Relaxed structures: Fd-3m MgIn2S4(100) on P4/nmm WO3(001)

1 cell of MgIn2S4(100) on 2 of WO3(001), with [01-1] along [110]; the film is strained by −1.5% and −1.5% in the plane and +2.0% along its normal. The learned potential PET-MAD placed the film on the substrate, for up to three pairs of terminations. DFT then relaxed up to 6 Å on each side of the interface, with the rest of the substrate held and the rest of the film rigid, and the same atoms of each slab alone.

The interface (14 In, 7 Mg, 72 O, 28 S and 24 W atoms), relaxed in r2SCAN+rVV10:
145
Lattice="5.3025 5.3025 0 -5.3025 5.3025 0 0 0 57.6" pbc="T T F"
O 0 2.65 7.001
O 0 7.953 7.001
W 0.006 2.653 8.686
W 0.006 7.955 8.686
O -3.957 4.006 8.951
O -1.36 3.998 8.951
O 1.346 4.006 8.951
O 3.942 3.998 8.951
O -3.952 6.601 8.961
O -1.353 6.601 8.963
O 1.351 6.601 8.961
O 3.949 6.601 8.963
W -2.647 5.304 9.377
W 2.656 5.304 9.377
O -0.003 2.655 11.009
O -0.003 7.958 11.009
O -2.65 5.3 11.095
O 2.653 5.3 11.095
W 0 2.651 12.764
W 0 7.954 12.764
O -1.326 1.326 13.02
O 1.326 1.326 13.02
O -3.977 3.977 13.02
O -1.326 3.977 13.02
O 1.326 3.977 13.02
O 3.977 3.977 13.02
O -1.326 6.628 13.02
O 1.326 6.628 13.02
W -2.651 5.303 13.277
W 2.651 5.303 13.277
O 0 2.651 14.931
O 0 7.954 14.931
O -2.651 5.303 15.03
O 2.651 5.303 15.03
W 0 2.651 16.684
W 0 7.954 16.684
O -1.326 1.326 16.941
O 1.326 1.326 16.941
O -3.977 3.977 16.941
O -1.326 3.977 16.941
O 1.326 3.977 16.941
O 3.977 3.977 16.941
O -1.326 6.628 16.941
O 1.326 6.628 16.941
W -2.651 5.303 17.197
W 2.651 5.303 17.197
O 0 2.651 18.851
O 0 7.954 18.851
O -2.651 5.303 18.95
O 2.651 5.303 18.95
W 0 2.651 20.604
W 0 7.954 20.604
O -1.326 1.326 20.861
O 1.326 1.326 20.861
O -3.977 3.977 20.861
O -1.326 3.977 20.861
O 1.326 3.977 20.861
O 3.977 3.977 20.861
O -1.326 6.628 20.861
O 1.326 6.628 20.861
W -2.651 5.303 21.117
W 2.651 5.303 21.117
O 0 2.651 22.771
O 0 7.954 22.771
O -2.651 5.303 22.871
O 2.651 5.303 22.871
W 0 2.651 24.525
W 0 7.954 24.525
O -1.326 1.326 24.781
O 1.326 1.326 24.781
O -3.977 3.977 24.781
O -1.326 3.977 24.781
O 1.326 3.977 24.781
O 3.977 3.977 24.781
O -1.326 6.628 24.781
O 1.326 6.628 24.781
W -2.654 5.313 25.033
W 2.66 5.297 25.039
O -0.009 2.581 26.696
O -0.071 7.971 26.705
O 2.718 5.259 26.787
O -2.677 5.389 26.784
W -0.2 2.683 28.446
W 0.186 7.917 28.444
O -1.201 4.189 28.528
O 1.185 6.412 28.549
O -3.765 3.819 28.587
O 1.487 3.761 28.641
O 3.749 6.784 28.738
O 1.119 1.19 28.792
O -1.473 6.841 28.817
O -1.113 9.411 28.848
W 2.672 5.098 28.943
W -2.685 5.492 28.918
O -2.644 5.134 30.656
O 2.453 5.223 30.693
S -0.124 2.859 31.028
S 0.48 7.69 31.093
In -2.496 3.069 31.425
Mg 1.088 4.751 32.074
S -0.087 0.39 33.38
In -0.206 8.479 33.585
S 2.498 3.201 33.67
S -0.355 5.878 33.801
S -2.842 3.273 33.868
In -2.969 5.921 33.898
Mg -1.292 1.736 35.042
S -0.226 8.461 36.296
In 2.511 3.287 36.405
In -0.168 5.872 36.427
S -2.778 5.984 36.423
S -0.079 3.267 36.528
S 2.44 5.842 36.515
Mg -4.146 4.524 37.8
S 2.431 3.258 39.073
S -0.123 5.784 39.073
In -0.172 3.196 39.173
In 2.479 5.848 39.172
S -0.22 0.607 39.275
S -2.774 3.133 39.274
Mg -1.494 7.175 40.548
S -0.233 3.151 41.818
S 2.545 5.898 41.815
In -0.17 0.546 41.918
In -2.822 3.196 41.92
S -2.885 5.799 42.019
S -0.106 8.551 42.022
Mg 1.156 4.524 43.292
S -2.823 3.23 44.547
S -0.074 0.43 44.565
S 2.631 3.103 44.559
In -2.744 5.807 44.677
In -0.073 8.44 44.674
S -0.146 5.878 44.906
Mg -1.625 1.696 45.987
In 2.503 3.252 47.046
S -0.09 3.139 47.311
S -2.783 5.996 47.278
S -0.194 8.459 47.372
S 2.544 5.662 47.693
In -0.103 5.845 47.688
Mg -4.947 5.37 48.404
In -0.22 3.119 49.869
S -0.473 5.439 50.143
S 0.195 0.954 50.606

The strained slab of Fd-3m MgIn2S4(100) alone (14 In, 7 Mg and 28 S atoms), relaxed in r2SCAN+rVV10:
49
Lattice="5.3025 5.3025 0 -5.3025 5.3025 0 0 0 33.6" pbc="T T F"
S -0.187 3.441 6.742
S 0.986 7.17 7.381
In -2.121 2.733 7.777
Mg 0.926 4.784 8.368
S -0.085 0.377 9.539
In -0.023 8.36 9.692
S 2.583 3.246 9.82
S -2.751 3.346 10.143
S -0.417 5.865 10.14
In -2.999 5.995 10.185
Mg -1.258 1.728 11.298
S -0.195 8.504 12.495
In 2.554 3.352 12.614
In -0.188 5.915 12.712
S -2.806 6.05 12.696
S -0.044 3.291 12.763
S 2.442 5.885 12.759
Mg -4.129 4.533 14.041
S 2.448 3.267 15.314
S -0.106 5.793 15.313
In -0.155 3.206 15.414
In 2.496 5.857 15.413
S -0.203 0.616 15.515
S -2.757 3.142 15.515
Mg -1.477 7.184 16.789
S -0.216 3.16 18.059
S 2.562 5.907 18.056
In -0.152 0.556 18.159
In -2.804 3.205 18.161
S -2.868 5.808 18.26
S -0.089 8.56 18.262
Mg 1.174 4.533 19.532
S -0.056 0.439 20.806
S 2.648 3.112 20.8
S -2.805 3.239 20.788
In -2.727 5.816 20.918
In -0.055 8.449 20.915
S -0.129 5.887 21.147
Mg -1.608 1.705 22.227
In 2.52 3.261 23.286
S -2.766 6.005 23.519
S -0.073 3.148 23.552
S -0.177 8.468 23.613
S 2.561 5.671 23.934
In -0.086 5.854 23.928
Mg -4.93 5.379 24.644
In -0.203 3.128 26.109
S -0.456 5.449 26.384
S 0.212 0.963 26.847
